Relaxed structures from a DFT study of interstitial H in amorphous In-Ga-Zn oxide (In:Ga:Zn = 2:3:1)

They can include metastable forms and reference structures, such as a clean host or a free molecule. Learned potentials proposed many of the starting structures, and made any amorphous part.

A periodic cell (Ga36HIn24O102Zn12, charge +1), relaxed in r2SCAN:
175
Lattice="13.0351 0 0 0 13.0351 0 0 0 13.0351" pbc="T T T"
Ga 1.688 0.996 0.031
Ga 8.632 4.318 0.006
O 4.262 7.334 0.081
O 11.318 6.851 0.205
Ga 5.54 3.324 0.29
O 3.507 0.847 0.399
O 6.824 4.613 0.47
Ga 3.601 5.633 0.526
O 5.177 10.082 0.544
Ga 0.129 6.123 0.559
O 8.398 0.037 0.885
O 8.435 10.225 0.854
O 12.539 4.288 1.004
In 6.749 11.526 0.976
O 12.028 9.776 1.131
In 0.896 10.759 1.159
O 8.069 7.508 1.265
O 1.954 5.577 1.381
Zn 9.796 6.609 1.382
Ga 12.054 1.29 1.458
O 0.802 1.691 1.51
O 9.588 4.723 1.508
Ga 4.472 8.65 1.484
In 9.966 11.585 1.57
O 5.462 2.587 1.984
In 6.553 6.17 1.99
O 11.825 12.554 2.044
Ga 4.317 1.106 2.054
Zn 7.258 1.303 2.1
In 1.251 3.643 2.113
O 4.589 5.471 2.071
O 5.815 12.986 2.075
O 2.899 8.674 2.443
O 12.915 6.852 2.481
O 11.015 2.207 2.645
O 5.854 8.14 2.601
In 11.176 4.293 2.786
In 11.671 8.509 2.784
In 8.264 9.066 2.829
O 2.938 2.758 2.96
H 11.712 12.585 3.026
In 1.859 7.007 3.096
O 7.233 10.903 3.111
O 1.378 11.305 3.076
Zn 4.46 3.971 3.215
O 9.885 7.449 3.211
O 10.172 10.155 3.17
O 8.129 2.396 3.359
O 9.456 12.877 3.391
O 3.768 0.266 3.604
O 0.022 4.106 3.72
O 7.316 5.495 3.747
Ga 9.711 1.603 3.807
Zn 5.337 12.064 3.903
In 2.662 10.014 4.138
O 12.542 9.486 4.337
Ga 8.169 11.984 4.296
Ga 2.717 1.521 4.364
O 4.633 10.354 4.437
Zn 7.184 3.66 4.466
Zn 5.7 8.748 4.487
O 0.982 0.967 4.566
O 2.361 5.596 4.573
Ga 0.657 12.201 4.581
O 10.237 4.821 4.655
In 8.828 6.414 4.73
O 5.279 3.676 4.874
O 7.724 8.599 4.878
Ga 11.018 10.6 4.922
O 11.868 12.268 4.881
O 6.771 12.939 4.989
Ga 0.664 5.031 5.13
O 2.019 8.236 5.1
O 10.327 1.962 5.518
O 9.188 11.037 5.538
O 1.846 11.27 5.719
O 5.262 7.321 5.755
O 12.844 6.47 5.936
O 2.857 2.261 6.037
Ga 9.89 3.672 6.097
In 3.274 6.858 6.136
In 0.063 8.607 6.133
Zn 0.678 2.021 6.177
O 8.054 3.8 6.238
Ga 4.226 3.491 6.297
Ga 8.058 9.782 6.289
Zn 11.132 0.398 6.438
O 0.471 3.9 6.553
O 11.505 9.961 6.636
O 8.299 6.761 6.741
O 6.549 10.758 6.731
Ga 6.301 12.655 6.754
O 4.472 12.842 6.815
Ga 3.113 11.583 7.005
Ga 6.432 6.988 7.129
O 3.407 4.942 7.152
O 12.697 0.966 7.383
O 10.779 4.529 7.525
Ga 12.093 5.855 7.517
O 7.108 0.869 7.818
O 5.035 2.758 7.768
O 3.688 9.985 7.78
O 9.963 12.676 7.821
In 7.076 3.189 7.947
Ga 9.481 7.538 7.927
O 11.269 7.453 7.948
O 8.932 9.351 7.887
Zn 10.377 10.828 7.915
O 0.928 8.635 8.001
In 1.712 4.144 8.209
O 6.045 5.556 8.205
O 3.495 7.259 8.22
Ga 5.49 10.101 8.171
O 6.311 8.457 8.315
In 3.751 1.245 8.366
O 2.489 12.583 8.417
Ga 8.73 0.643 8.637
O 9.124 2.427 8.584
O 1.864 2.186 8.773
O 0.287 5.505 8.873
Ga 4.263 5.681 8.948
Ga 2.612 8.744 8.924
Ga 0.3 1.238 9.058
O 5.883 11.577 9.177
In 10.672 3.462 9.333
In 12.574 9.199 9.41
O 8.822 7.058 9.589
Zn 7.673 8.826 9.628
O 11.251 10.758 9.688
O 2.978 4.558 9.842
O 7.079 3.778 9.94
O 12.239 2.348 10.034
O 1.756 10.102 10.001
Ga 2.146 11.879 10.045
O 0.565 12.849 10.202
In 7.133 5.807 10.366
O 8.19 0.334 10.492
O 4.031 1.716 10.488
Ga 0.664 6.36 10.482
O 2.025 7.63 10.502
O 5.026 6.116 10.608
O 12.206 7.508 10.619
Ga 6.975 11.862 10.57
O 4.285 9.328 10.783
O 8.012 10.34 10.835
Zn 7.279 2.264 11.015
O 11.017 4.593 10.975
Zn 9.91 10.499 11.041
Ga 3.063 3.211 11.103
In 10.381 6.569 11.134
O 6.785 7.886 11.286
O 3.422 12.172 11.323
Ga 4.918 7.751 11.387
In 12.35 11.966 11.515
O 12.88 9.912 11.634
Ga 1.6 8.97 11.747
Ga 4.619 0.58 11.87
O 1.544 2.454 11.921
In 12.556 3.4 11.944
O 0.657 5.245 11.905
O 8.61 5.806 11.939
O 10.127 8.718 11.867
Ga 4.129 10.63 12.103
O 5.877 12.117 12.056
O 8.794 2.724 12.178
O 10.456 11.933 12.345
In 9.536 0.837 12.357
O 5.981 1.824 12.364
O 3.939 4.045 12.63
In 8.143 8.659 12.568
O 11.528 1.559 12.746
Ga 11.955 8.587 12.651
O 0.695 7.863 13.005
O 2.493 10.039 12.957
O 0.744 12.455 12.982

A periodic cell (Ga36HIn24O102Zn12, charge +1), relaxed in HSE06:
175
Lattice="13.0351 0 0 0 13.0351 0 0 0 13.0351" pbc="T T T"
Ga 1.679 1.01 0.033
Ga 8.623 4.318 0.016
O 4.256 7.334 0.094
O 11.313 6.847 0.199
Ga 5.534 3.336 0.293
O 3.499 0.843 0.392
O 6.826 4.611 0.498
Ga 3.6 5.635 0.54
Ga 0.124 6.117 0.554
O 5.14 10.106 0.572
O 8.426 10.241 0.838
O 8.404 0.04 0.877
O 12.536 4.291 1.005
In 6.739 11.52 0.973
O 12.081 9.752 1.122
In 0.899 10.779 1.171
O 8.071 7.525 1.275
O 1.954 5.574 1.385
Zn 9.794 6.613 1.387
Ga 12.041 1.305 1.456
O 0.786 1.708 1.502
O 9.6 4.729 1.501
Ga 4.461 8.65 1.495
In 9.928 11.621 1.582
Ga 4.331 1.083 2.03
O 5.444 2.574 1.97
In 6.554 6.176 2.001
O 11.794 12.57 2.033
Zn 7.265 1.302 2.107
In 1.232 3.654 2.119
O 4.606 5.453 2.062
O 5.827 12.979 2.075
O 12.925 6.878 2.457
O 2.896 8.66 2.462
O 5.841 8.124 2.59
O 11.011 2.211 2.658
In 11.165 4.285 2.787
In 11.682 8.52 2.772
In 8.293 9.08 2.826
O 2.907 2.787 2.969
H 11.708 12.588 3.012
In 1.846 7.008 3.095
O 10.185 10.169 3.138
O 7.253 10.898 3.095
O 1.374 11.285 3.089
Zn 4.453 3.956 3.212
O 9.9 7.467 3.211
O 8.123 2.398 3.372
O 9.434 12.888 3.396
O 3.765 0.282 3.581
O 0.007 4.15 3.708
O 7.338 5.511 3.742
Ga 9.703 1.607 3.815
Zn 5.319 12.068 3.907
In 2.656 10.001 4.154
Ga 2.718 1.533 4.346
O 12.523 9.461 4.345
Ga 8.161 11.976 4.297
O 4.624 10.346 4.404
Zn 7.19 3.68 4.482
Zn 5.706 8.745 4.47
O 0.999 0.964 4.584
O 10.222 4.828 4.649
O 2.348 5.622 4.573
Ga 0.669 12.204 4.587
In 8.836 6.434 4.719
O 5.282 3.7 4.873
O 7.732 8.609 4.859
Ga 11.025 10.6 4.915
O 11.881 12.26 4.871
O 6.762 12.918 4.994
Ga 0.668 5.031 5.135
O 2.012 8.241 5.119
O 10.324 1.966 5.518
O 9.189 11.02 5.515
O 1.871 11.285 5.716
O 5.253 7.338 5.763
O 12.849 6.462 5.948
O 2.892 2.25 6.024
Ga 9.895 3.676 6.087
In 3.277 6.856 6.129
In 0.041 8.591 6.137
Zn 0.736 2.005 6.223
Ga 4.242 3.492 6.3
O 8.064 3.778 6.26
Ga 8.061 9.779 6.283
Zn 11.145 0.403 6.438
O 0.512 3.896 6.547
O 11.502 9.957 6.623
O 8.29 6.774 6.721
O 6.554 10.755 6.729
Ga 6.306 12.65 6.762
O 4.482 12.835 6.847
Ga 3.113 11.589 7.022
O 3.416 4.941 7.146
Ga 6.426 7 7.129
O 12.704 0.963 7.398
O 10.805 4.497 7.516
Ga 12.091 5.847 7.519
O 7.14 0.851 7.816
O 5.058 2.736 7.753
O 3.689 9.995 7.798
O 9.967 12.663 7.81
O 11.247 7.429 7.921
Ga 9.466 7.532 7.924
O 8.929 9.342 7.874
Zn 10.385 10.814 7.915
In 7.099 3.135 7.951
O 0.9 8.673 8
In 1.726 4.162 8.21
O 6.036 5.587 8.215
O 3.466 7.257 8.208
Ga 5.494 10.107 8.167
O 6.312 8.468 8.315
In 3.747 1.258 8.364
O 2.497 12.593 8.43
O 9.137 2.404 8.632
Ga 8.753 0.623 8.65
O 1.858 2.192 8.726
O 0.289 5.5 8.869
Ga 2.586 8.744 8.907
Ga 4.264 5.702 8.952
Ga 0.309 1.235 9.069
O 5.91 11.56 9.185
In 10.697 3.448 9.318
In 12.573 9.198 9.43
O 8.814 7.051 9.586
Zn 7.671 8.822 9.636
O 11.247 10.74 9.688
O 3.001 4.544 9.831
O 7.087 3.779 9.915
O 12.251 2.349 10.04
O 1.769 10.107 10.007
Ga 2.157 11.88 10.05
O 0.569 12.842 10.21
In 7.131 5.802 10.344
O 8.207 0.319 10.498
O 4.004 1.704 10.484
Ga 0.632 6.362 10.484
O 1.983 7.636 10.474
O 5.037 6.13 10.607
O 12.17 7.497 10.596
Ga 6.984 11.854 10.585
O 4.273 9.312 10.83
O 8.023 10.336 10.838
Zn 7.287 2.281 11.02
O 11.011 4.586 10.953
Ga 3.07 3.215 11.111
In 10.367 6.553 11.142
Zn 9.918 10.5 11.063
O 6.798 7.888 11.307
O 3.431 12.16 11.332
Ga 4.938 7.748 11.413
In 12.365 11.945 11.517
O 12.873 9.896 11.612
Ga 1.598 8.964 11.736
Ga 4.617 0.578 11.864
O 1.545 2.46 11.919
In 12.547 3.405 11.942
O 0.635 5.236 11.895
O 8.6 5.782 11.922
O 10.126 8.711 11.88
Ga 4.098 10.618 12.127
O 5.893 12.134 12.064
O 8.771 2.711 12.218
O 5.952 1.852 12.338
O 10.478 11.952 12.339
In 9.539 0.838 12.353
O 3.941 4.06 12.627
Ga 11.961 8.573 12.645
In 8.154 8.663 12.575
O 11.505 1.593 12.756
O 0.689 7.832 12.954
O 2.457 10.037 12.964
O 0.738 12.463 12.988

A periodic cell (Ga36HIn24O102Zn12, charge -1), relaxed in r2SCAN:
175
Lattice="13.0351 0 0 0 13.0351 0 0 0 13.0351" pbc="T T T"
Ga 1.685 1.073 0.04
O 0.71 7.918 0.089
O 11.326 6.858 0.18
Ga 5.564 3.334 0.304
O 5.605 9.9 0.27
O 3.513 0.899 0.381
O 6.838 4.623 0.501
Ga 3.618 5.64 0.515
Ga 0.111 6.17 0.601
O 8.537 10.279 0.911
O 8.434 0.079 0.951
O 12.541 4.336 1.041
In 6.83 11.555 0.993
O 8.012 7.545 1.204
Ga 4.394 8.761 1.231
In 0.281 11.081 1.222
Zn 9.741 6.631 1.273
O 11.674 9.688 1.254
O 1.972 5.593 1.388
Ga 12.034 1.249 1.476
O 0.785 1.706 1.537
O 9.605 4.731 1.467
In 9.993 11.575 1.801
O 11.818 12.497 1.77
Ga 4.318 1.098 2.039
O 5.473 2.573 1.995
In 6.521 6.245 2.016
Zn 7.266 1.31 2.148
In 1.23 3.67 2.138
O 4.594 5.449 2.067
O 5.811 12.974 2.079
O 2.959 8.684 2.426
O 5.757 8.218 2.513
O 12.92 6.859 2.556
O 10.997 2.176 2.668
In 11.141 4.269 2.783
In 8.212 9.044 2.847
O 2.926 2.756 2.939
In 11.589 8.445 2.913
In 1.899 7.047 3.061
O 9.804 7.42 3.107
O 7.246 10.925 3.139
O 1.205 11.308 3.06
Zn 4.462 3.95 3.214
O 8.127 2.401 3.412
O 10.069 10.132 3.414
O 9.447 12.859 3.516
O 3.732 0.25 3.571
O 13.031 4.09 3.76
O 7.383 5.6 3.756
Ga 9.712 1.593 3.861
Zn 5.353 12.083 3.93
In 2.643 10.095 4.005
Ga 2.643 1.49 4.313
Zn 5.602 8.739 4.418
O 12.454 9.499 4.43
Ga 8.184 11.919 4.406
Zn 7.211 3.773 4.453
O 4.591 10.402 4.451
O 0.911 0.946 4.571
O 10.217 4.759 4.637
O 2.308 5.64 4.577
Ga 0.53 12.184 4.605
In 8.922 6.49 4.822
O 5.281 3.734 4.884
O 7.608 8.636 4.898
O 2.054 8.298 5.041
Ga 0.617 5.086 5.135
Ga 10.959 10.532 5.115
O 6.769 12.868 5.075
O 11.828 12.169 5.177
O 10.328 1.942 5.572
O 5.15 7.348 5.734
O 9.149 11.017 5.749
O 1.819 11.249 5.684
O 2.788 2.298 5.951
O 12.868 6.539 6.013
H 10.165 7.474 5.964
Zn 0.646 2.09 6.149
Ga 9.887 3.661 6.112
In 0.227 8.67 6.108
O 8.051 3.747 6.235
In 3.199 6.879 6.168
Ga 4.17 3.5 6.266
Ga 7.939 9.725 6.365
Zn 11.113 0.402 6.536
O 0.416 3.977 6.591
O 8.065 6.641 6.78
Ga 6.258 12.591 6.844
O 4.431 12.835 6.788
O 11.575 9.849 6.893
O 6.475 10.713 6.881
Ga 3.097 11.541 6.982
O 3.331 4.933 7.134
Ga 6.291 6.964 7.122
O 12.666 1.091 7.402
O 10.773 4.553 7.528
Ga 12.125 5.841 7.564
O 4.98 2.72 7.716
Ga 9.473 7.433 7.703
O 7.091 0.868 7.827
O 3.635 9.976 7.842
In 7.007 3.224 7.918
O 8.932 9.277 7.903
O 0.986 8.62 8.024
Zn 10.28 10.83 7.993
O 10.002 12.693 7.984
O 5.926 5.46 8.123
In 1.681 4.172 8.247
O 3.447 7.244 8.26
O 11.22 7.293 8.294
O 6.281 8.42 8.33
In 3.736 1.208 8.37
Ga 5.406 10.047 8.392
O 2.487 12.54 8.414
O 9.115 2.463 8.581
Ga 8.706 0.689 8.662
O 1.88 2.201 8.737
O 0.338 5.6 8.938
Ga 4.234 5.657 8.947
Ga 2.603 8.752 9.046
Ga 0.302 1.301 9.062
In 12.3 9.003 9.066
O 5.819 11.659 9.206
In 10.648 3.497 9.354
O 8.82 6.978 9.474
Zn 7.748 8.741 9.576
O 11.319 10.669 9.764
O 7.031 3.76 9.92
O 2.971 4.56 9.864
O 12.262 2.428 10.04
Ga 2.157 11.868 10.067
O 0.592 12.884 10.14
O 1.755 10.098 10.174
In 7.18 5.791 10.334
O 8.155 0.382 10.496
O 4.012 1.719 10.486
O 4.529 9.343 10.494
Ga 6.993 11.909 10.544
O 5.071 6.085 10.563
Ga 0.705 6.473 10.559
O 2.134 7.66 10.646
O 12.295 7.711 10.757
O 7.988 10.354 10.779
O 11.075 4.701 10.917
Zn 7.282 2.254 11.003
In 10.374 6.663 11.046
Ga 3.084 3.226 11.122
Zn 9.889 10.51 11.074
O 6.841 7.849 11.229
Ga 4.966 7.739 11.289
O 3.508 12.14 11.274
In 12.369 11.965 11.397
Ga 4.615 0.587 11.863
O 1.546 2.533 11.938
O 0.655 5.315 11.945
O 8.651 5.769 11.888
O 10.059 8.718 11.863
Ga 1.668 9.049 11.918
Ga 4.397 10.606 11.913
In 12.546 3.479 11.964
O 8.802 2.733 12.144
O 5.909 12.148 12.056
O 0.008 10.133 12.178
O 10.463 12.032 12.152
In 9.585 0.869 12.417
O 5.976 1.839 12.358
O 3.962 4.046 12.637
In 8.01 8.803 12.582
Ga 11.942 8.617 12.697
O 11.522 1.707 12.783
O 0.86 12.518 12.841
O 3.045 9.778 12.932
Ga 8.629 4.323 13.023
O 4.341 7.277 13.023

A periodic cell (Ga36HIn24O102Zn12, charge -1), relaxed in HSE06:
175
Lattice="13.0351 0 0 0 13.0351 0 0 0 13.0351" pbc="T T T"
Ga 1.676 1.071 0.038
Ga 8.619 4.313 0.021
O 0.694 7.891 0.028
O 11.314 6.855 0.171
Ga 5.557 3.35 0.309
O 5.545 9.95 0.326
O 3.505 0.886 0.375
O 6.838 4.626 0.534
Ga 3.621 5.646 0.516
Ga 0.105 6.166 0.588
O 8.546 10.302 0.899
O 8.453 0.076 0.958
O 12.54 4.34 1.038
In 6.825 11.546 0.998
O 8.011 7.574 1.243
Ga 4.357 8.762 1.241
O 11.723 9.67 1.249
In 0.249 11.106 1.227
Zn 9.738 6.629 1.294
O 1.976 5.591 1.38
Ga 12.021 1.263 1.47
O 0.771 1.716 1.526
O 9.619 4.732 1.477
O 11.769 12.509 1.727
In 9.939 11.629 1.855
Ga 4.335 1.071 2.013
O 5.457 2.558 1.981
O 4.611 5.426 2.048
In 6.515 6.26 2.043
In 1.217 3.679 2.125
O 5.83 12.965 2.091
Zn 7.272 1.311 2.161
O 2.912 8.686 2.423
O 12.934 6.877 2.527
O 5.695 8.182 2.506
O 10.998 2.172 2.688
In 11.142 4.255 2.785
O 2.895 2.784 2.942
In 11.619 8.453 2.902
In 8.271 9.06 2.862
In 1.892 7.04 3.053
O 9.838 7.446 3.103
O 7.292 10.92 3.128
O 1.181 11.302 3.064
Zn 4.454 3.934 3.205
O 8.122 2.409 3.426
O 10.101 10.154 3.4
O 3.728 0.272 3.55
O 9.423 12.877 3.557
O 13.032 4.124 3.74
O 7.417 5.624 3.759
Ga 9.703 1.608 3.879
In 2.62 10.084 4.006
Zn 5.325 12.1 3.952
Ga 2.641 1.508 4.292
Zn 5.606 8.745 4.397
O 12.455 9.477 4.436
O 4.571 10.398 4.394
Ga 8.169 11.913 4.432
Zn 7.219 3.801 4.474
O 0.927 0.946 4.588
O 10.209 4.744 4.629
O 2.307 5.661 4.569
Ga 0.544 12.189 4.616
In 8.956 6.502 4.819
O 5.283 3.76 4.876
O 7.609 8.649 4.878
Ga 0.635 5.074 5.133
O 2.05 8.299 5.057
Ga 10.973 10.526 5.115
O 6.751 12.838 5.101
O 11.845 12.158 5.186
O 10.32 1.942 5.583
O 5.153 7.373 5.747
O 9.15 10.992 5.74
O 1.846 11.265 5.676
O 2.822 2.293 5.935
H 10.162 7.47 5.909
O 12.869 6.517 6.006
Ga 9.886 3.66 6.108
In 0.209 8.632 6.101
Zn 0.701 2.07 6.194
In 3.215 6.878 6.153
Ga 4.188 3.506 6.264
O 8.056 3.742 6.262
Ga 7.939 9.71 6.364
Zn 11.125 0.404 6.542
O 0.45 3.971 6.585
O 8.062 6.66 6.778
O 4.44 12.827 6.812
O 11.561 9.826 6.875
O 6.473 10.689 6.882
Ga 6.261 12.571 6.88
Ga 3.099 11.545 6.994
O 3.332 4.935 7.114
Ga 6.288 6.971 7.132
O 12.676 1.083 7.418
O 10.797 4.515 7.521
Ga 12.126 5.818 7.549
O 4.998 2.71 7.702
Ga 9.438 7.422 7.738
O 7.111 0.863 7.824
In 7.018 3.201 7.932
O 8.923 9.263 7.904
O 3.632 9.984 7.861
O 0.947 8.637 8.018
Zn 10.28 10.825 7.977
O 9.991 12.686 7.972
O 5.908 5.468 8.113
In 1.701 4.194 8.242
O 3.42 7.242 8.242
O 11.198 7.272 8.231
In 3.734 1.224 8.359
O 6.273 8.414 8.358
Ga 5.403 10.04 8.405
O 2.499 12.556 8.416
O 9.119 2.453 8.632
Ga 8.713 0.681 8.676
O 1.879 2.214 8.693
O 0.333 5.589 8.928
Ga 4.24 5.683 8.952
Ga 2.563 8.745 9.019
In 12.248 8.959 9.038
Ga 0.322 1.3 9.071
O 5.857 11.653 9.189
In 10.679 3.476 9.338
O 8.82 6.971 9.508
Zn 7.737 8.74 9.603
O 11.319 10.635 9.738
O 7.04 3.772 9.915
O 2.997 4.553 9.851
O 12.28 2.422 10.045
Ga 2.184 11.87 10.062
O 0.618 12.883 10.145
O 1.793 10.105 10.169
In 7.187 5.787 10.358
O 8.146 0.379 10.497
O 3.992 1.711 10.475
O 4.578 9.361 10.533
O 5.095 6.122 10.553
Ga 0.678 6.471 10.553
O 2.094 7.664 10.611
Ga 6.994 11.904 10.558
O 12.253 7.679 10.721
O 7.993 10.353 10.79
O 11.057 4.675 10.908
Zn 7.289 2.262 11.008
Ga 3.09 3.229 11.123
In 10.37 6.631 11.088
Zn 9.895 10.519 11.067
Ga 4.998 7.758 11.316
O 6.87 7.848 11.284
O 3.519 12.14 11.282
In 12.391 11.932 11.359
Ga 4.614 0.591 11.856
O 1.552 2.533 11.938
O 0.631 5.304 11.93
O 8.647 5.75 11.91
O 10.073 8.722 11.866
Ga 1.66 9.048 11.893
Ga 4.377 10.605 11.942
In 12.541 3.479 11.961
O 10.485 12.086 12.049
O 5.92 12.163 12.063
O 8.763 2.711 12.207
O 0.003 10.122 12.152
O 5.944 1.869 12.337
In 9.594 0.872 12.419
O 3.968 4.063 12.623
In 8.063 8.797 12.602
Ga 11.946 8.611 12.689
O 11.495 1.754 12.8
O 0.832 12.523 12.848
O 3.016 9.765 12.926
O 4.322 7.286 13.021

A periodic cell (Ga36HIn24O102Zn12, charge +1), relaxed in r2SCAN:
175
Lattice="13.0351 0 0 0 13.0351 0 0 0 13.0351" pbc="T T T"
Ga 1.737 1.045 0.013
O 2.423 10.069 0.004
O 4.313 7.319 0.081
O 11.296 6.847 0.161
Ga 5.516 3.333 0.338
O 3.545 0.909 0.428
O 6.84 4.591 0.462
Ga 3.608 5.632 0.515
Ga 0.115 6.103 0.506
O 5.163 10.09 0.573
O 8.435 10.255 0.861
O 8.394 0.059 0.973
O 12.552 4.269 0.962
In 6.741 11.548 1.041
O 11.964 9.73 1.14
O 8.057 7.514 1.2
In 0.69 10.949 1.173
O 1.954 5.557 1.345
Zn 9.768 6.599 1.328
Ga 12.091 1.161 1.434
O 0.831 1.655 1.51
O 9.598 4.707 1.476
Ga 4.506 8.629 1.497
In 10.051 11.563 1.586
O 11.94 12.42 1.854
O 5.47 2.592 2.031
O 4.612 5.443 2.048
In 6.567 6.166 1.952
Ga 4.281 1.133 2.138
In 1.262 3.614 2.079
Zn 7.245 1.301 2.185
O 5.78 12.998 2.152
O 12.894 6.774 2.447
O 2.973 8.566 2.495
O 11.068 2.162 2.599
O 5.91 8.141 2.606
In 11.2 4.268 2.728
In 11.652 8.432 2.761
In 8.249 9.064 2.802
O 2.932 2.779 3.044
O 1.465 11.267 3.045
In 1.83 6.963 3.091
O 7.24 10.909 3.135
O 9.843 7.425 3.156
O 10.164 10.108 3.166
Zn 4.437 4.016 3.275
O 8.21 2.347 3.423
O 9.551 12.844 3.454
H 11.79 12.374 3.583
O 3.733 0.32 3.707
O 0.026 4.019 3.707
O 7.338 5.478 3.702
Ga 9.82 1.57 3.813
Zn 5.31 12.092 3.97
In 2.687 9.943 4.132
Ga 8.205 11.975 4.303
Zn 7.223 3.66 4.418
O 12.479 9.322 4.37
Ga 2.707 1.597 4.518
O 2.404 5.545 4.537
Zn 5.709 8.736 4.494
O 4.647 10.347 4.452
O 11.983 12.149 4.536
Ga 0.819 12.213 4.516
O 0.969 0.995 4.617
O 10.273 4.863 4.614
In 8.817 6.434 4.699
O 5.338 3.733 4.905
O 7.733 8.578 4.875
Ga 11.031 10.533 4.893
O 6.818 12.938 5.021
Ga 0.724 4.947 5.099
O 1.982 8.206 5.107
O 10.595 2.054 5.489
O 9.223 10.984 5.511
O 1.899 11.265 5.697
O 5.241 7.308 5.757
Zn 12.96 2.015 5.876
O 12.969 6.383 5.934
Ga 9.95 3.741 6.057
O 2.991 2.279 6.175
O 8.12 3.721 6.19
In 3.24 6.881 6.151
In 13.02 8.528 6.204
Ga 4.295 3.566 6.337
Ga 8.069 9.772 6.279
O 0.401 3.788 6.487
O 11.629 10.131 6.626
O 8.268 6.694 6.719
O 6.565 10.749 6.735
Ga 6.307 12.641 6.772
O 4.484 12.828 6.798
Ga 3.129 11.571 7.02
Zn 10.621 0.851 7.094
O 3.373 4.978 7.141
Ga 6.417 6.973 7.123
O 12.48 0.958 7.408
Ga 12.104 5.783 7.466
O 10.745 4.508 7.568
O 11.27 7.426 7.626
O 3.706 9.981 7.805
O 9.556 12.486 7.84
O 6.977 0.927 7.874
O 5.036 2.875 7.874
In 7.087 3.159 7.856
Ga 9.5 7.486 7.852
O 8.964 9.3 7.851
Zn 10.402 10.799 7.892
O 0.941 8.679 8.027
In 1.685 4.068 8.126
O 6.046 5.534 8.218
O 3.515 7.279 8.246
Ga 5.51 10.086 8.174
In 3.708 1.293 8.282
O 9.395 2.114 8.34
O 6.334 8.443 8.305
O 2.515 12.587 8.42
Ga 8.509 0.543 8.793
O 1.822 2.175 8.846
O 0.32 5.497 8.807
Ga 0.224 1.288 9.023
Ga 4.235 5.679 8.955
Ga 2.626 8.76 8.963
O 5.934 11.558 9.178
In 10.451 3.459 9.419
O 8.876 7.045 9.533
In 12.698 9.374 9.491
Zn 7.734 8.829 9.582
O 11.257 10.835 9.664
O 7.603 3.767 9.779
O 2.956 4.547 9.795
O 12.141 2.374 10.009
O 1.762 10.152 10.034
Ga 2.133 11.948 10.071
O 0.507 12.853 10.111
In 7.176 5.809 10.283
Ga 0.632 6.395 10.411
O 4.026 1.713 10.469
O 12.176 7.556 10.483
O 1.993 7.673 10.519
O 8.077 0.351 10.596
O 5.066 6.082 10.605
Ga 6.918 11.818 10.652
O 4.259 9.317 10.841
O 8.018 10.334 10.833
Zn 7.255 2.358 11.019
O 10.979 4.616 10.972
Zn 9.926 10.515 11.002
Ga 3.058 3.214 11.064
In 10.383 6.603 11.116
O 6.816 7.893 11.225
O 3.44 12.18 11.339
Ga 4.958 7.739 11.379
In 12.303 12.111 11.521
O 12.849 9.986 11.674
O 0.599 5.269 11.835
O 10.117 8.735 11.838
Ga 1.584 8.994 11.811
Ga 4.624 0.604 11.874
O 1.545 2.496 11.917
In 12.54 3.394 11.895
O 8.595 5.807 11.896
O 8.833 2.739 12.131
O 5.873 12.151 12.13
Ga 4.042 10.617 12.175
O 5.975 1.894 12.327
O 10.401 11.951 12.295
In 9.511 0.848 12.438
In 8.127 8.719 12.541
O 3.94 4.048 12.615
Ga 11.925 8.611 12.641
O 11.552 1.514 12.712
O 0.86 12.495 12.826
Ga 8.642 4.328 13.003
O 0.643 7.852 12.975
